Relaxed structures from a DFT study of interstitial O at the coincidence interface of Pnma NiSi(010) with two sheets of graphene

They can include metastable forms and reference structures, such as a clean host or a free molecule. Learned potentials proposed many of the starting structures, and made any amorphous part.

A periodic cell (C84Ni65OSi65), relaxed in r2SCAN+rVV10 with the first 58 atoms held:
215
Lattice="5.0979 5.5565 0 -10.1958 11.1131 0 0.3987 -1.5391 21.9629" pbc="T T T"
C 0.135 -0.316 16.065
C -0.919 0.656 16.063
C 1.834 1.535 16.065
C -0.594 2.065 16.065
C 0.781 2.507 16.068
C -3.021 2.595 16.069
C -1.647 3.036 16.068
C 3.533 3.387 16.069
C 1.106 3.917 16.067
C -1.322 4.446 16.077
C 2.48 4.359 16.07
C 0.053 4.889 16.073
C -3.749 4.976 16.093
C -2.375 5.417 16.093
C 2.805 5.77 16.07
C -4.802 5.947 16.101
C 0.378 6.3 16.075
C 1.752 6.742 16.068
C -2.049 6.828 16.102
C -0.675 7.27 16.094
C -4.477 7.357 16.11
C -3.103 7.799 16.105
C -6.905 7.886 16.104
C -5.531 8.328 16.111
C -0.35 8.68 16.095
C -7.959 8.858 16.09
C 1.024 9.122 16.084
C -2.778 9.209 16.11
C -5.206 9.739 16.106
C -1.403 9.651 16.106
C -3.831 10.181 16.111
C -7.634 10.268 16.077
C -6.26 10.71 16.086
C -1.078 11.061 16.106
C -8.687 11.239 16.065
C -3.506 11.59 16.111
C -2.132 12.033 16.112
C -5.935 12.12 16.08
C -4.56 12.562 16.097
C -6.988 13.09 16.068
C -4.235 13.972 16.084
C -5.289 14.943 16.072
Si -0.189 -0.457 19.531
Si -2.741 3.088 19.543
Si 2.358 3.109 19.535
Si -5.304 5.098 19.546
Si -0.199 5.089 19.543
Si -2.754 8.647 19.548
Si -7.851 8.66 19.534
Si -5.306 10.656 19.54
Ni 0.627 1.664 19.604
Ni -1.927 6.532 19.612
Ni 3.173 6.527 19.611
Ni -4.482 7.213 19.619
Ni 0.625 7.204 19.621
Ni -7.029 12.102 19.615
Ni -1.935 12.096 19.614
Ni -4.481 12.772 19.607
Si -0.618 1.014 0.846
Si -3.172 4.693 0.843
Si 1.924 4.714 0.848
Si -0.619 6.549 0.848
Si -5.722 6.559 0.832
Si -3.172 10.248 0.828
Si -8.271 10.271 0.839
Si -5.726 12.138 0.827
Ni -2.305 2.507 0.879
Ni 0.247 3.206 0.879
Ni -7.403 8.073 0.865
Ni -2.302 8.057 0.865
Ni 0.248 8.745 0.868
Ni -4.855 8.751 0.86
Ni -7.405 13.636 0.876
Ni -4.853 14.325 0.867
Si 1.192 1.936 2.53
Si -1.349 3.78 2.526
Ni -4.771 5.28 2.51
Ni 0.33 5.287 2.535
Ni -2.221 5.958 2.517
Ni 2.882 5.977 2.526
Si -3.91 7.459 2.493
Si 1.186 7.469 2.523
Si -1.355 9.334 2.507
Si -6.455 9.365 2.498
Ni -9.86 10.866 2.516
Ni -4.767 10.86 2.486
Ni -7.312 11.547 2.507
Ni -2.222 11.527 2.495
Si -3.903 13.04 2.499
Si -6.453 14.92 2.513
Si -5.729 6.571 4.147
Ni -7.406 8.089 4.138
Ni -2.331 8.051 4.145
Ni -4.86 8.75 4.138
Si -3.189 10.243 4.133
Ni -4.846 14.33 4.145
Si -0.619 1.006 4.192
Ni -2.307 2.503 4.172
Ni 0.243 3.194 4.203
Si -3.183 4.682 4.174
Si 1.936 4.704 4.197
Si -0.645 6.543 4.191
Ni 0.226 8.733 4.179
Si -8.262 10.287 4.176
Si -5.701 12.141 4.157
Ni -7.392 13.642 4.169
Ni -4.802 5.275 5.789
Ni 0.314 5.263 5.838
Ni -2.26 5.954 5.832
Si 1.204 7.449 5.82
Si -3.929 7.486 5.849
Si -1.418 9.324 5.817
Si -6.412 9.396 5.78
Ni -9.855 10.861 5.833
Ni -4.748 10.882 5.827
Ni -2.257 11.529 5.752
Ni -7.278 11.575 5.822
Si -3.901 13.087 5.841
Si 1.227 1.932 5.861
Si -1.397 3.757 5.884
Si 3.794 3.762 5.866
Ni 2.884 5.97 5.864
Si -5.861 6.548 7.362
Ni -7.397 8.182 7.358
Ni 0.19 8.733 7.37
Si -0.632 1.018 7.521
Ni 2.84 2.529 7.545
Ni 0.239 3.157 7.487
Si -3.265 4.699 7.538
Si 1.94 4.657 7.495
Si -0.673 6.535 7.468
Ni -2.35 8.047 7.53
Ni -4.864 8.74 7.546
Si -3.155 10.239 7.465
Si -8.238 10.317 7.505
Si -5.658 12.146 7.515
Ni -4.796 14.345 7.516
Ni -2.368 2.532 7.586
Ni 0.346 5.215 8.944
Ni -4.979 5.3 8.941
Ni -2.221 5.961 9.029
Ni 2.861 6.021 9.023
Ni 0.39 -0.231 9.054
Si -1.392 3.846 9.148
Si 1.065 7.343 9.126
Ni -4.578 10.963 9.099
Ni -7.272 11.572 9.082
Si 1.172 1.887 9.157
Si 3.684 3.998 9.185
Si -3.943 7.352 9.191
Si -6.412 9.547 9.18
Si -1.105 8.865 9.289
Si -3.435 13.09 9.283
Ni -6.242 7.371 9.461
Si -2.208 10.91 9.625
Ni -5.576 13.209 9.591
O 0.062 8.113 10.236
C 0.181 -0.209 12.694
C 0.504 1.201 12.701
C 1.88 1.643 12.697
C -1.923 1.73 12.737
C -0.548 2.173 12.719
C 2.203 3.054 12.7
C 3.578 3.497 12.696
C -0.224 3.583 12.733
C 1.151 4.026 12.72
C 3.903 4.906 12.703
C 1.475 5.435 12.74
C 2.851 5.877 12.724
C -6.533 9.404 12.744
C -8.962 9.933 12.702
C -7.586 10.375 12.712
C -4.834 11.255 12.744
C -7.264 11.784 12.699
C -5.887 12.226 12.704
C -5.563 13.637 12.693
C -4.187 14.08 12.718
C -2.977 2.701 12.785
C -2.651 4.112 12.781
C -1.276 4.554 12.762
C -3.702 5.082 12.801
C -0.95 5.964 12.784
C 0.425 6.407 12.79
C -3.378 6.492 12.798
C -2.002 6.935 12.801
C -5.805 7.022 12.795
C -4.43 7.464 12.797
C 0.749 7.815 12.833
C -6.857 7.994 12.768
C -1.677 8.345 12.829
C -4.105 8.874 12.789
C -2.731 9.315 12.815
C -5.158 9.845 12.758
C 0.02 10.195 12.828
C -2.407 10.727 12.809
C -1.031 11.168 12.818
C -3.46 11.699 12.777
C -3.135 13.108 12.757
C -0.303 8.787 12.854
Si 1.609 0.405 21.147
Si -0.931 2.23 21.147
Ni -4.371 3.759 21.148
Si -3.484 5.939 21.138
Si 1.616 5.94 21.146
Si -6.042 7.805 21.142
Si -0.935 7.794 21.144
Si -3.489 11.51 21.142
Si -6.034 13.361 21.146
Ni 0.727 3.761 21.153
Ni -1.82 4.416 21.159
Ni 3.282 4.427 21.158
Ni -9.471 9.331 21.153
Ni -4.378 9.326 21.151
Ni -6.926 9.989 21.15
Ni -1.826 9.98 21.153

A periodic cell (C84Ni65OSi65), relaxed in r2SCAN+rVV10 with the first 58 atoms held:
215
Lattice="5.0979 5.5565 0 -10.1958 11.1131 0 0.3987 -1.5391 21.9629" pbc="T T T"
C 0.135 -0.316 16.065
C -0.919 0.656 16.063
C 1.834 1.535 16.065
C -0.594 2.065 16.065
C 0.781 2.507 16.068
C -3.021 2.595 16.069
C -1.647 3.036 16.068
C 3.533 3.387 16.069
C 1.106 3.917 16.067
C -1.322 4.446 16.077
C 2.48 4.359 16.07
C 0.053 4.889 16.073
C -3.749 4.976 16.093
C -2.375 5.417 16.093
C 2.805 5.77 16.07
C -4.802 5.947 16.101
C 0.378 6.3 16.075
C 1.752 6.742 16.068
C -2.049 6.828 16.102
C -0.675 7.27 16.094
C -4.477 7.357 16.11
C -3.103 7.799 16.105
C -6.905 7.886 16.104
C -5.531 8.328 16.111
C -0.35 8.68 16.095
C -7.959 8.858 16.09
C 1.024 9.122 16.084
C -2.778 9.209 16.11
C -5.206 9.739 16.106
C -1.403 9.651 16.106
C -3.831 10.181 16.111
C -7.634 10.268 16.077
C -6.26 10.71 16.086
C -1.078 11.061 16.106
C -8.687 11.239 16.065
C -3.506 11.59 16.111
C -2.132 12.033 16.112
C -5.935 12.12 16.08
C -4.56 12.562 16.097
C -6.988 13.09 16.068
C -4.235 13.972 16.084
C -5.289 14.943 16.072
Si -0.189 -0.457 19.531
Si -2.741 3.088 19.543
Si 2.358 3.109 19.535
Si -5.304 5.098 19.546
Si -0.199 5.089 19.543
Si -2.754 8.647 19.548
Si -7.851 8.66 19.534
Si -5.306 10.656 19.54
Ni 0.627 1.664 19.604
Ni -1.927 6.532 19.612
Ni 3.173 6.527 19.611
Ni -4.482 7.213 19.619
Ni 0.625 7.204 19.621
Ni -7.029 12.102 19.615
Ni -1.935 12.096 19.614
Ni -4.481 12.772 19.607
Si -0.611 1.014 0.847
Si -3.166 4.694 0.838
Si 1.933 4.713 0.845
Si -5.728 6.567 0.83
Si -0.619 6.558 0.842
Si -8.273 10.278 0.845
Si -3.176 10.257 0.834
Si -5.728 12.134 0.833
Ni -2.297 2.509 0.87
Ni 0.253 3.205 0.877
Ni -7.407 8.077 0.871
Ni -2.304 8.064 0.863
Ni -4.856 8.757 0.863
Ni 0.249 8.75 0.868
Ni -7.402 13.636 0.878
Ni -4.852 14.325 0.869
Si 1.201 1.939 2.532
Si -1.346 3.783 2.521
Ni -4.77 5.287 2.498
Ni 0.339 5.29 2.519
Ni -2.217 5.967 2.507
Ni 2.894 5.983 2.521
Si -3.909 7.465 2.494
Si 1.202 7.472 2.511
Si -1.36 9.344 2.504
Si -6.46 9.368 2.503
Ni -9.859 10.87 2.527
Ni -4.771 10.863 2.5
Ni -7.313 11.548 2.523
Ni -2.225 11.533 2.503
Si -3.909 13.045 2.508
Si -6.449 14.918 2.519
Ni -7.409 8.091 4.144
Ni -2.322 8.06 4.148
Ni -4.866 8.751 4.141
Si -3.191 10.244 4.142
Si -0.615 1.019 4.201
Ni -2.303 2.512 4.178
Ni 0.256 3.205 4.19
Si -3.175 4.686 4.156
Si 1.952 4.719 4.191
Si -5.728 6.566 4.15
Si -0.625 6.563 4.161
Ni 0.237 8.745 4.152
Si -8.267 10.287 4.194
Si -5.707 12.147 4.172
Ni -7.393 13.654 4.19
Ni -4.852 14.337 4.159
Ni -4.785 5.269 5.799
Ni 0.339 5.275 5.795
Ni -2.239 5.962 5.79
Si -3.941 7.474 5.829
Si 1.2 7.501 5.847
Si -1.374 9.327 5.815
Si -6.42 9.38 5.803
Ni -4.759 10.882 5.837
Ni -2.256 11.533 5.751
Ni -7.295 11.578 5.837
Si -3.903 13.091 5.848
Si 1.217 1.972 5.892
Si -1.358 3.78 5.86
Si 3.779 3.798 5.881
Ni 2.879 5.997 5.873
Ni -9.861 10.89 5.856
Si -5.845 6.523 7.373
Si -0.628 6.536 7.415
Ni -2.355 8.032 7.415
Ni -7.403 8.146 7.393
Si -3.151 10.207 7.432
Si -0.64 1.04 7.545
Ni -2.329 2.576 7.548
Si -3.201 4.741 7.52
Si 1.886 4.736 7.547
Ni 0.184 8.75 7.471
Si -8.233 10.293 7.505
Si -5.677 12.185 7.492
Ni -4.816 14.363 7.515
Ni 2.821 2.571 7.562
Ni 0.241 3.207 7.56
Ni -4.862 8.723 7.558
Ni -4.861 5.322 8.934
Ni 2.843 6.071 9.046
Ni -4.63 10.972 9.046
Ni 0.41 -0.226 9.051
Si -1.414 3.941 9.139
Ni 0.32 5.359 9.062
Ni -2.164 6.111 9.09
Ni -7.253 11.562 9.063
Si 1.202 1.872 9.157
Si 3.691 4.042 9.169
Si -3.978 7.351 9.194
Si 1.127 7.508 9.209
Si -6.427 9.524 9.191
Si -3.433 13.016 9.346
Si -1.151 8.167 9.431
Si -2.116 10.875 9.443
Ni -6.239 7.35 9.489
Ni -5.586 13.231 9.581
O -1.779 9.465 10.282
C 0.124 -0.306 12.688
C 0.447 1.104 12.689
C 1.823 1.546 12.691
C -1.981 1.634 12.706
C -0.605 2.076 12.697
C 2.146 2.957 12.688
C 3.521 3.4 12.687
C -0.282 3.486 12.71
C 1.093 3.928 12.698
C -1.334 4.457 12.744
C 3.846 4.809 12.689
C 1.417 5.338 12.709
C 2.793 5.78 12.696
C 2.065 8.162 12.742
C -9.019 9.836 12.706
C -7.643 10.278 12.723
C -7.321 11.688 12.704
C -5.945 12.129 12.713
C -5.62 13.54 12.693
C -4.243 13.983 12.725
C -2.709 4.014 12.757
C -3.762 4.986 12.792
C -1.009 5.866 12.77
C 0.365 6.308 12.75
C -3.438 6.395 12.812
C -2.062 6.838 12.811
C -5.863 6.925 12.818
C -4.488 7.366 12.824
C 0.689 7.718 12.772
C -6.915 7.897 12.793
C -1.738 8.246 12.849
C -0.363 8.689 12.822
C -4.163 8.777 12.826
C -6.591 9.307 12.766
C -5.216 9.749 12.786
C -0.039 10.1 12.819
C -2.466 10.629 12.847
C -1.091 11.071 12.837
C -4.892 11.158 12.765
C -3.517 11.601 12.799
C -3.192 13.012 12.775
C -2.791 9.218 12.86
Si 1.611 0.403 21.147
Si -0.927 2.233 21.144
Si -3.485 5.943 21.14
Si 1.618 5.941 21.146
Si -6.042 7.805 21.144
Si -0.936 7.797 21.143
Ni -6.925 9.989 21.149
Si -3.49 11.511 21.143
Si -6.032 13.361 21.146
Ni -4.371 3.762 21.152
Ni 0.73 3.762 21.154
Ni -1.821 4.419 21.156
Ni 3.286 4.428 21.155
Ni -9.469 9.331 21.153
Ni -4.379 9.327 21.152
Ni -1.829 9.983 21.152

A periodic cell (C84Ni65OSi65), relaxed in r2SCAN+rVV10 with the first 58 atoms held:
215
Lattice="5.0979 5.5565 0 -10.1958 11.1131 0 0.3987 -1.5391 21.9629" pbc="T T T"
C 0.135 -0.316 16.065
C -0.919 0.656 16.063
C 1.834 1.535 16.065
C -0.594 2.065 16.065
C 0.781 2.507 16.068
C -3.021 2.595 16.069
C -1.647 3.036 16.068
C 3.533 3.387 16.069
C 1.106 3.917 16.067
C -1.322 4.446 16.077
C 2.48 4.359 16.07
C 0.053 4.889 16.073
C -3.749 4.976 16.093
C -2.375 5.417 16.093
C 2.805 5.77 16.07
C -4.802 5.947 16.101
C 0.378 6.3 16.075
C 1.752 6.742 16.068
C -2.049 6.828 16.102
C -0.675 7.27 16.094
C -4.477 7.357 16.11
C -3.103 7.799 16.105
C -6.905 7.886 16.104
C -5.531 8.328 16.111
C -0.35 8.68 16.095
C -7.959 8.858 16.09
C 1.024 9.122 16.084
C -2.778 9.209 16.11
C -5.206 9.739 16.106
C -1.403 9.651 16.106
C -3.831 10.181 16.111
C -7.634 10.268 16.077
C -6.26 10.71 16.086
C -1.078 11.061 16.106
C -8.687 11.239 16.065
C -3.506 11.59 16.111
C -2.132 12.033 16.112
C -5.935 12.12 16.08
C -4.56 12.562 16.097
C -6.988 13.09 16.068
C -4.235 13.972 16.084
C -5.289 14.943 16.072
Si -0.189 -0.457 19.531
Si -2.741 3.088 19.543
Si 2.358 3.109 19.535
Si -5.304 5.098 19.546
Si -0.199 5.089 19.543
Si -2.754 8.647 19.548
Si -7.851 8.66 19.534
Si -5.306 10.656 19.54
Ni 0.627 1.664 19.604
Ni -1.927 6.532 19.612
Ni 3.173 6.527 19.611
Ni -4.482 7.213 19.619
Ni 0.625 7.204 19.621
Ni -7.029 12.102 19.615
Ni -1.935 12.096 19.614
Ni -4.481 12.772 19.607
Si -0.61 1.016 0.849
Si -3.171 4.697 0.841
Si 1.93 4.709 0.848
Si -5.726 6.56 0.836
Si -0.619 6.555 0.845
Si -8.27 10.269 0.843
Si -3.177 10.252 0.833
Si -5.722 12.131 0.835
Ni -2.298 2.51 0.877
Ni 0.251 3.205 0.88
Ni -7.405 8.071 0.875
Ni -2.307 8.059 0.865
Ni 0.247 8.749 0.874
Ni -4.858 8.753 0.865
Ni -7.401 13.634 0.877
Ni -4.85 14.32 0.87
Si 1.203 1.939 2.537
Si -1.343 3.788 2.526
Ni -4.773 5.285 2.511
Ni 0.337 5.292 2.53
Ni -2.221 5.968 2.511
Ni 2.892 5.979 2.52
Si -3.914 7.462 2.501
Si 1.197 7.472 2.517
Si -1.368 9.339 2.508
Si -6.455 9.358 2.511
Ni -9.855 10.864 2.522
Ni -4.769 10.856 2.506
Ni -7.308 11.541 2.513
Ni -2.227 11.525 2.506
Si -3.908 13.041 2.514
Si -6.441 14.914 2.517
Si -0.613 1.016 4.187
Ni -2.301 2.519 4.17
Ni 0.253 3.202 4.211
Si -3.178 4.698 4.173
Si 1.949 4.706 4.189
Si -5.738 6.553 4.167
Si -0.638 6.564 4.173
Ni -7.409 8.079 4.151
Ni -2.332 8.056 4.157
Ni -4.864 8.739 4.158
Ni 0.229 8.75 4.151
Si -3.194 10.239 4.157
Si -8.254 10.279 4.188
Si -5.704 12.13 4.181
Ni -7.381 13.642 4.179
Ni -4.846 14.325 4.17
Ni -4.795 5.256 5.811
Ni 0.332 5.294 5.805
Ni -2.249 5.972 5.831
Ni 2.881 5.998 5.841
Si 1.202 7.498 5.817
Si -1.392 9.296 5.848
Si -6.414 9.364 5.808
Ni -9.848 10.855 5.823
Ni -2.265 11.505 5.781
Si 1.26 1.936 5.854
Si -1.391 3.811 5.868
Si 3.763 3.786 5.891
Si -3.947 7.467 5.858
Ni -4.765 10.872 5.862
Ni -7.278 11.563 5.858
Si -3.908 13.072 5.864
Ni 0.262 3.212 7.401
Si -5.87 6.476 7.406
Si -0.616 6.567 7.443
Ni -7.4 8.141 7.392
Si -0.623 1.028 7.456
Ni -2.34 2.583 7.523
Ni -2.365 7.994 7.524
Ni 0.223 8.748 7.45
Si -3.171 10.183 7.473
Si -8.237 10.279 7.512
Si -5.697 12.177 7.537
Ni -4.826 14.354 7.515
Ni 2.8 2.616 7.628
Si -3.218 4.744 7.566
Si 1.915 4.816 7.556
Ni -4.878 8.686 7.583
Ni 0.394 -0.212 9.015
Ni -5.013 5.192 9.006
Ni 0.315 5.304 9.018
Ni -2.133 6.018 9.12
Ni -4.607 10.951 9.089
Ni -7.307 11.566 9.085
Si 1.121 1.911 9.208
Si 3.682 4.099 9.189
Ni 2.952 6.253 9.151
Si -3.974 7.231 9.151
Si 1.017 7.414 9.218
Si -6.436 9.525 9.198
Si -3.465 13.026 9.297
Si -1.031 3.002 9.361
Si -1.107 8.609 9.427
Ni -6.26 7.327 9.491
Si -2.199 10.827 9.585
Ni -5.618 13.251 9.595
O -1.211 4.512 10.004
C 0.167 -0.29 12.703
C 0.491 1.12 12.716
C -1.937 1.649 12.741
C 1.865 1.562 12.707
C -0.561 2.092 12.74
C 2.189 2.973 12.71
C 3.564 3.416 12.7
C 1.136 3.944 12.733
C 3.889 4.825 12.709
C 1.461 5.354 12.738
C 2.836 5.796 12.725
C -6.547 9.323 12.739
C -5.172 9.764 12.747
C -8.976 9.852 12.705
C -7.601 10.294 12.714
C -4.848 11.174 12.736
C -7.278 11.703 12.703
C -5.902 12.145 12.703
C -3.149 13.027 12.747
C -5.577 13.556 12.691
C -4.201 13.999 12.714
C -2.989 2.621 12.762
C -0.238 3.502 12.761
C -2.663 4.031 12.778
C -1.289 4.473 12.786
C -3.715 5.002 12.776
C -0.965 5.881 12.781
C 0.409 6.325 12.763
C -3.392 6.411 12.78
C -5.819 6.941 12.773
C -2.017 6.853 12.783
C -4.444 7.383 12.777
C 0.734 7.734 12.771
C -6.872 7.913 12.756
C -1.693 8.263 12.787
C -0.318 8.706 12.784
C -4.12 8.793 12.77
C -2.746 9.234 12.785
C 0.007 10.116 12.78
C -2.421 10.645 12.778
C -1.045 11.088 12.785
C -3.475 11.618 12.761
Si 1.611 0.403 21.148
Si -0.928 2.232 21.146
Si -3.487 5.941 21.141
Si 1.617 5.942 21.15
Si -6.042 7.802 21.146
Si -0.936 7.793 21.146
Si -3.489 11.509 21.143
Si -6.032 13.36 21.147
Ni -4.372 3.76 21.151
Ni 0.73 3.761 21.154
Ni -1.821 4.418 21.157
Ni 3.284 4.427 21.163
Ni -9.469 9.331 21.154
Ni -4.38 9.325 21.151
Ni -6.924 9.987 21.154
Ni -1.827 9.98 21.153

A periodic cell (C84Ni65OSi65), relaxed in r2SCAN+rVV10 with the first 58 atoms held:
215
Lattice="5.0979 5.5565 0 -10.1958 11.1131 0 0.3987 -1.5391 21.9629" pbc="T T T"
C 0.135 -0.316 16.065
C -0.919 0.656 16.063
C 1.834 1.535 16.065
C -0.594 2.065 16.065
C 0.781 2.507 16.068
C -3.021 2.595 16.069
C -1.647 3.036 16.068
C 3.533 3.387 16.069
C 1.106 3.917 16.067
C -1.322 4.446 16.077
C 2.48 4.359 16.07
C 0.053 4.889 16.073
C -3.749 4.976 16.093
C -2.375 5.417 16.093
C 2.805 5.77 16.07
C -4.802 5.947 16.101
C 0.378 6.3 16.075
C 1.752 6.742 16.068
C -2.049 6.828 16.102
C -0.675 7.27 16.094
C -4.477 7.357 16.11
C -3.103 7.799 16.105
C -6.905 7.886 16.104
C -5.531 8.328 16.111
C -0.35 8.68 16.095
C -7.959 8.858 16.09
C 1.024 9.122 16.084
C -2.778 9.209 16.11
C -5.206 9.739 16.106
C -1.403 9.651 16.106
C -3.831 10.181 16.111
C -7.634 10.268 16.077
C -6.26 10.71 16.086
C -1.078 11.061 16.106
C -8.687 11.239 16.065
C -3.506 11.59 16.111
C -2.132 12.033 16.112
C -5.935 12.12 16.08
C -4.56 12.562 16.097
C -6.988 13.09 16.068
C -4.235 13.972 16.084
C -5.289 14.943 16.072
Si -0.189 -0.457 19.531
Si -2.741 3.088 19.543
Si 2.358 3.109 19.535
Si -5.304 5.098 19.546
Si -0.199 5.089 19.543
Si -2.754 8.647 19.548
Si -7.851 8.66 19.534
Si -5.306 10.656 19.54
Ni 0.627 1.664 19.604
Ni -1.927 6.532 19.612
Ni 3.173 6.527 19.611
Ni -4.482 7.213 19.619
Ni 0.625 7.204 19.621
Ni -7.029 12.102 19.615
Ni -1.935 12.096 19.614
Ni -4.481 12.772 19.607
Si -0.611 1.012 0.846
Si -3.163 4.689 0.834
Si 1.928 4.717 0.85
Si -5.727 6.567 0.824
Si -0.613 6.551 0.844
Si -3.177 10.249 0.824
Si -8.278 10.277 0.841
Si -5.731 12.136 0.829
Ni -2.296 2.506 0.874
Ni 0.251 3.206 0.878
Ni -7.408 8.077 0.87
Ni -2.301 8.057 0.855
Ni 0.252 8.745 0.862
Ni -4.858 8.756 0.857
Ni -7.407 13.639 0.879
Ni -4.855 14.326 0.868
Si 1.192 1.943 2.537
Si -1.341 3.782 2.526
Ni -4.769 5.281 2.487
Ni 0.339 5.29 2.534
Ni -2.217 5.963 2.501
Ni 2.894 5.981 2.528
Si -3.911 7.457 2.481
Si 1.203 7.472 2.513
Si -1.359 9.339 2.49
Si -6.461 9.375 2.493
Ni -9.861 10.87 2.525
Ni -4.772 10.861 2.491
Ni -2.226 11.526 2.484
Ni -7.318 11.551 2.513
Si -3.914 13.039 2.5
Si -6.449 14.92 2.519
Si -5.729 6.558 4.135
Ni -7.405 8.081 4.114
Ni -2.329 8.052 4.127
Ni -4.867 8.743 4.125
Ni 0.234 8.748 4.144
Si -3.186 10.232 4.122
Si -0.611 1.01 4.213
Ni -2.299 2.513 4.178
Ni 0.253 3.204 4.212
Si -3.175 4.69 4.157
Si 1.947 4.721 4.203
Si -0.635 6.567 4.166
Si -8.271 10.29 4.191
Si -5.721 12.14 4.164
Ni -7.396 13.653 4.18
Ni -4.849 14.331 4.155
Ni -2.246 11.507 5.738
Ni -4.789 5.266 5.787
Ni 0.318 5.293 5.804
Ni -2.252 5.967 5.809
Si -3.945 7.466 5.814
Si 1.205 7.507 5.833
Si -1.391 9.313 5.799
Si -6.43 9.371 5.78
Ni -4.755 10.857 5.796
Ni -7.291 11.555 5.846
Si -3.875 13.065 5.811
Si 1.218 1.937 5.878
Si -1.385 3.787 5.871
Si 3.783 3.799 5.871
Ni 2.882 6.005 5.876
Ni -9.857 10.887 5.88
Si -5.875 6.474 7.39
Si -0.632 6.598 7.425
Ni -2.379 8.045 7.441
Ni -7.385 8.135 7.369
Ni 0.201 8.781 7.425
Si -3.183 10.208 7.426
Ni -4.793 14.321 7.423
Ni 2.833 2.532 7.516
Ni 0.228 3.175 7.499
Si 1.916 4.679 7.46
Ni -4.872 8.688 7.517
Si -8.271 10.267 7.536
Si -5.644 12.162 7.46
Si -0.631 1.05 7.585
Ni -2.35 2.589 7.567
Si -3.244 4.799 7.583
Ni -5.062 5.185 9.007
Ni 0.351 5.333 8.966
Ni 2.825 6.016 8.993
Ni -7.198 11.504 9.003
Ni 0.315 -0.24 9.092
Si -1.389 3.976 9.075
Ni -2.119 6.165 9.095
Si -4.03 7.256 9.129
Ni -4.599 10.956 9.066
Si 1.322 1.895 9.196
Si 1.081 7.457 9.18
Si -6.388 9.47 9.187
Si -3.463 13.08 9.298
Si -1.125 8.543 9.386
Si 3.163 3.879 9.508
Ni -6.288 7.288 9.497
Ni -5.608 13.283 9.475
Si -2.242 10.798 9.575
O 1.809 3.109 10.259
C -2.696 3.991 12.743
C -3.749 4.963 12.745
C 2.077 8.138 12.747
C 0.135 -0.328 12.766
C 0.46 1.082 12.778
C 1.835 1.525 12.812
C -1.968 1.61 12.754
C -0.593 2.054 12.769
C 2.158 2.934 12.85
C 3.53 3.376 12.814
C -0.268 3.463 12.786
C 1.106 3.905 12.829
C -1.321 4.434 12.759
C 3.857 4.786 12.785
C 1.429 5.313 12.789
C -0.998 5.843 12.759
C 2.804 5.757 12.775
C 0.377 6.285 12.764
C -3.425 6.373 12.754
C -2.05 6.814 12.755
C -5.852 6.902 12.767
C -4.477 7.344 12.763
C 0.702 7.695 12.753
C -6.905 7.875 12.767
C -1.726 8.224 12.764
C -0.35 8.667 12.759
C -4.153 8.754 12.764
C -2.779 9.195 12.771
C -6.581 9.285 12.761
C -5.205 9.726 12.76
C -9.009 9.813 12.764
C -0.026 10.077 12.756
C -7.634 10.256 12.762
C -2.454 10.607 12.773
C -1.078 11.049 12.772
C -4.881 11.136 12.764
C -3.508 11.579 12.775
C -7.31 11.666 12.776
C -5.934 12.107 12.767
C -3.183 12.988 12.771
C -5.611 13.518 12.776
C -4.235 13.96 12.768
Si 1.609 0.406 21.148
Si -0.927 2.231 21.144
Ni -4.37 3.759 21.149
Si -3.485 5.939 21.136
Si 1.619 5.938 21.145
Si -6.045 7.805 21.143
Si -0.935 7.797 21.141
Ni -9.47 9.331 21.149
Ni -4.382 9.327 21.149
Ni -6.927 9.99 21.149
Si -3.491 11.512 21.143
Si -6.034 13.361 21.147
Ni 0.732 3.76 21.151
Ni -1.818 4.417 21.155
Ni 3.286 4.427 21.157
Ni -1.829 9.983 21.151
